Relaxed structures: P63/mmc Mg(0001) on Pm-3m ZrRu(110)

10 cells of Mg(0001) on 6 of ZrRu(110), with [1-100] along [1-11]; the film is strained by +3.6% and +1.5% in the plane and −1.2% along its normal. The learned potential PET-MAD placed the film on the substrate, for up to three pairs of terminations. DFT then relaxed up to 6 Å on each side of the interface, with the rest of the substrate held and the rest of the film rigid, and the same atoms of each slab alone.

The interface (Mg50Ru30Zr30), relaxed in r2SCAN+rVV10:
110
Lattice="3.2541 4.602 0 -13.0164 9.204 0 0 0 35.84" pbc="T T F"
Zr -6.502 4.602 6.951
Zr -3.248 4.602 6.951
Zr 0.007 4.602 6.951
Zr -13.01 9.204 6.951
Zr -9.756 9.204 6.951
Zr -6.502 9.204 6.951
Ru -1.62 2.298 7.2
Ru -8.128 6.9 7.2
Ru -4.874 6.9 7.2
Ru -1.62 6.9 7.2
Ru -11.382 11.502 7.2
Ru -8.128 11.502 7.2
Zr -3.248 2.301 9.267
Zr 0.006 2.301 9.267
Ru -4.882 4.6 9.287
Ru -1.628 4.6 9.287
Ru 1.627 4.6 9.287
Zr -9.757 6.904 9.267
Zr -6.502 6.904 9.267
Zr -3.248 6.904 9.267
Ru -11.39 9.202 9.287
Ru -8.136 9.202 9.287
Ru -4.882 9.202 9.287
Zr -9.757 11.505 9.267
Zr 0 0 11.606
Ru -1.627 2.301 11.606
Ru 1.627 2.301 11.606
Zr -6.508 4.602 11.606
Zr -3.254 4.602 11.606
Zr 0 4.602 11.606
Ru -8.135 6.903 11.606
Ru -4.881 6.903 11.606
Ru -1.627 6.903 11.606
Zr -9.762 9.204 11.606
Zr -6.508 9.204 11.606
Ru -8.135 11.505 11.606
Zr 0 2.303 13.91
Ru -4.891 4.602 13.901
Ru -1.637 4.584 13.893
Ru 1.627 4.606 13.912
Zr -9.751 6.896 13.893
Zr -6.51 6.9 13.914
Zr -3.269 6.911 13.889
Zr -0.002 6.898 13.896
Ru -11.377 9.22 13.896
Ru -8.127 9.204 13.906
Ru -4.881 9.203 13.906
Zr -9.757 11.51 13.898
Ru -8.123 6.873 16.134
Ru -4.901 6.926 16.133
Ru -1.686 6.872 16.073
Ru -8.087 11.536 16.091
Ru -1.665 2.303 16.209
Zr -3.299 4.601 16.173
Zr -0.027 4.608 16.191
Zr -12.991 9.217 16.196
Zr -9.709 9.198 16.189
Zr -6.534 9.217 16.244
Ru -11.342 11.513 16.163
Zr -6.474 4.577 16.254
Mg -9.489 11.447 18.343
Mg 0.102 2.334 18.393
Mg -3.448 6.723 18.428
Mg -6.536 6.909 18.421
Mg -9.641 6.989 18.42
Mg -0.409 7.026 18.363
Mg 1.607 4.733 18.797
Mg -1.661 4.426 18.858
Mg -4.873 9.184 18.863
Mg -11.349 9.31 18.879
Mg -7.76 9.329 20.408
Mg -5.336 4.428 20.502
Mg -2.701 2.53 21.215
Mg -10.325 11.252 21.222
Mg -0.131 0.669 21.288
Mg 0.136 3.914 21.28
Mg -2.458 5.859 21.285
Mg -7.994 6.232 21.279
Mg -5.085 7.541 21.277
Mg -10.62 7.864 21.298
Mg 0.896 2.183 23.757
Mg -1.708 4.024 23.757
Mg 1.221 5.405 23.757
Mg -4.311 5.865 23.757
Mg -1.382 7.245 23.757
Mg -6.914 7.706 23.757
Mg -3.985 9.086 23.757
Mg -9.518 9.546 23.757
Mg -6.589 10.927 23.757
Mg -9.192 12.768 23.757
Mg -0.178 0.658 26.34
Mg -2.782 2.498 26.34
Mg 0.147 3.879 26.34
Mg -5.385 4.339 26.34
Mg -2.456 5.72 26.34
Mg -7.988 6.18 26.34
Mg -5.059 7.561 26.34
Mg -10.591 8.021 26.34
Mg -7.663 9.401 26.34
Mg -10.266 11.242 26.34
Mg 0.897 2.182 28.926
Mg -1.706 4.023 28.926
Mg 1.222 5.403 28.926
Mg -4.31 5.864 28.926
Mg -1.381 7.244 28.926
Mg -6.913 7.704 28.926
Mg -3.984 9.085 28.926
Mg -9.516 9.545 28.926
Mg -6.587 10.926 28.926
Mg -9.191 12.766 28.926

The strained slab of P63/mmc Mg(0001) alone (Mg50), relaxed in r2SCAN+rVV10:
50
Lattice="3.2541 4.602 0 -13.0164 9.204 0 0 0 24" pbc="T T F"
Mg 0.897 2.185 6.845
Mg -1.704 4.029 6.846
Mg 1.226 5.41 6.845
Mg -4.309 5.867 6.848
Mg -1.38 7.249 6.848
Mg -6.911 7.71 6.846
Mg -3.98 9.091 6.845
Mg -9.514 9.551 6.848
Mg -6.584 10.928 6.846
Mg -9.19 12.769 6.846
Mg -0.168 0.676 9.427
Mg -2.772 2.518 9.426
Mg 0.157 3.898 9.424
Mg -5.375 4.359 9.428
Mg -2.447 5.74 9.428
Mg -7.978 6.201 9.427
Mg -5.049 7.581 9.425
Mg -10.581 8.04 9.424
Mg -7.651 9.423 9.427
Mg -10.258 11.26 9.427
Mg 0.897 2.187 11.986
Mg -1.706 4.028 11.986
Mg 1.223 5.409 11.986
Mg -4.309 5.869 11.986
Mg -1.38 7.249 11.986
Mg -6.912 7.71 11.986
Mg -3.984 9.09 11.986
Mg -9.516 9.55 11.986
Mg -6.587 10.931 11.986
Mg -9.19 12.772 11.986
Mg -0.177 0.662 14.569
Mg -2.78 2.502 14.569
Mg 0.149 3.883 14.569
Mg -5.383 4.343 14.569
Mg -2.454 5.724 14.569
Mg -7.987 6.184 14.569
Mg -5.058 7.565 14.569
Mg -10.59 8.025 14.569
Mg -7.661 9.405 14.569
Mg -10.264 11.246 14.569
Mg 0.899 2.186 17.155
Mg -1.705 4.027 17.155
Mg 1.224 5.407 17.155
Mg -4.308 5.867 17.155
Mg -1.379 7.248 17.155
Mg -6.911 7.708 17.155
Mg -3.982 9.089 17.155
Mg -9.514 9.549 17.155
Mg -6.586 10.93 17.155
Mg -9.189 12.77 17.155
